Relaxed surfaces of AgNdCl4 (I41/a)

Miller indices refer to the conventional cell with roughly a = 6.7 Å, c = 13.4 Å. A slab's termination, or an adsorbate's site, needn't be the most stable one. Unless it was free, the lattice is the bulk crystal's, which may come from another functional.

A (121) slab (8 Ag, 32 Cl and 8 Nd atoms), relaxed in r2SCAN+rVV10 with the first 20 atoms held:
48
Lattice="8.2024 0 0 0.1569 12.5967 0 0 0 26.5776" pbc="T T F"
Cl 7.498 4.464 11.267
Nd 1.472 9.91 11.446
Cl 7.272 8.403 11.495
Cl 4.349 10.183 11.505
Cl 5.325 1.542 12.124
Cl 2.403 3.321 12.134
Nd 8.202 1.814 12.183
Cl 2.176 7.26 12.362
Cl 7.791 11.687 12.731
Ag 6.888 6.316 12.92
Ag 5.573 10.817 13.657
Cl 4.669 5.446 13.846
Cl 2.082 9.872 14.216
Cl 1.699 1.215 14.443
Nd 4.101 2.722 14.395
Cl 6.978 2.994 14.453
Cl 8.112 6.95 15.073
Nd 2.786 7.223 15.132
Cl 5.189 8.73 15.083
Cl 4.806 0.072 15.311
Cl 6.467 7.121 7.454
Cl 4.572 11.127 7.98
Cl 4.491 3.096 8.074
Cl 1.015 4.84 8.201
Nd 6.581 4.667 8.746
Ag 6.005 0.069 8.962
Cl 2.575 8.577 9.199
Cl 7.834 10.512 9.221
Nd 5.445 8.911 9.332
Cl 7.584 1.888 9.359
Ag 3.747 1.664 9.973
Ag 2.161 5.782 10.207
Cl 4.841 6.21 10.258
Cl 1.94 0.087 10.88
Cl 2.162 4.449 15.698
Cl 7.619 10.923 16.32
Ag 2.097 11.351 16.371
Ag 0.354 2.872 16.605
Cl 4.719 2.648 17.219
Nd 7.015 8.222 17.246
Cl 4.627 6.62 17.357
Cl 1.683 8.556 17.378
Ag 6.299 4.467 17.616
Nd 5.879 12.466 17.831
Cl 3.243 12.292 18.376
Cl 7.813 1.44 18.504
Cl 7.889 6.006 18.598
Cl 5.994 10.012 19.123

A (211) slab (8 Ag, 32 Cl and 8 Nd atoms), relaxed in r2SCAN+rVV10 with the first 16 atoms held:
48
Lattice="8.2024 0 0 -0.1569 12.5967 0 0 0 27.5199" pbc="T T F"
Nd 1.315 2.687 11.917
Cl 6.64 2.84 12.15
Cl 2.72 10.629 12.421
Nd 8.045 10.782 12.654
Cl 0.747 5.011 13.44
Ag 6.731 6.281 13.391
Cl 3.24 7.346 13.657
Cl 5.643 11.889 13.678
Cl 6.347 8.768 13.842
Cl 0.704 0.715 13.862
Ag 5.416 1.78 14.129
Cl 3.197 3.049 14.08
Nd 3.944 9.875 14.866
Cl 1.067 10.028 15.099
Cl 5.506 5.221 15.369
Nd 2.63 5.374 15.603
Cl 7.235 10.074 7.462
Cl 5.963 5.656 7.734
Cl 5.76 1.716 7.916
Ag 6.616 12.21 8.734
Cl 3.767 8.436 8.947
Nd 6.394 8.074 9.017
Cl 0.184 3.661 9.569
Nd 5.591 3.706 9.73
Cl 3.595 1.651 10.591
Cl 0.394 0.122 10.651
Ag 4.28 12.014 10.741
Cl 3.124 4.739 10.798
Cl 5.921 10.231 10.803
Cl 0.42 8.549 10.87
Cl 6.054 6.207 11.019
Ag 2.806 7.343 11.06
Ag 1.139 0.718 16.46
Cl 6.093 1.854 16.501
Cl 3.368 12.108 16.65
Cl 0.82 3.322 16.722
Cl 6.069 10.426 16.716
Ag 7.709 8.644 16.779
Cl 0.349 6.41 16.929
Cl 3.55 7.939 16.868
Nd 6.555 4.355 17.79
Cl 3.761 4.4 17.951
Nd 5.595 12.583 18.503
Cl 0.02 12.222 18.573
Ag 5.374 8.448 18.786
Cl 6.387 6.345 19.604
Cl 6.184 2.405 19.786
Cl 4.755 10.583 20.058

A (110) slab (6 Ag, 24 Cl and 6 Nd atoms), relaxed in r2SCAN+rVV10 with the first 12 atoms held:
36
Lattice="8.2024 0 0 -2.6295 7.7695 0 0 0 28.525" pbc="T T F"
Cl 6.32 1.156 12.541
Cl 4.011 3.655 12.909
Ag 4.101 0 13.067
Nd -1.315 3.885 13.067
Cl -2.019 6.684 13.225
Cl 1.088 5.297 13.594
Cl 0.384 2.472 14.931
Cl 3.491 1.086 15.3
Ag 0 0 15.458
Nd 2.786 3.885 15.458
Cl 5.663 4.115 15.616
Cl 3.354 6.613 15.984
Cl 1.308 5.56 7.211
Cl 3.321 2.637 8.088
Cl -1.459 7.621 8.181
Nd 3.948 0.027 8.676
Cl 6.365 1.361 8.912
Ag 1.035 3.974 9.073
Ag 3.815 3.588 10.334
Cl 6.304 4.909 10.448
Cl 3.001 6.212 10.396
Nd 5.455 7.687 10.619
Cl 2.716 0.317 11.039
Cl 0.603 2.744 11.171
Cl 0.869 5.025 17.354
Cl -1.245 7.453 17.486
Nd 4.219 0.083 17.907
Cl 6.673 1.557 18.129
Cl 3.37 2.86 18.077
Ag 5.859 4.181 18.191
Ag 0.437 3.795 19.452
Cl 3.309 6.408 19.613
Nd -2.476 7.743 19.849
Cl 2.93 0.148 20.345
Cl 6.353 5.132 20.437
Cl 0.164 2.21 21.314
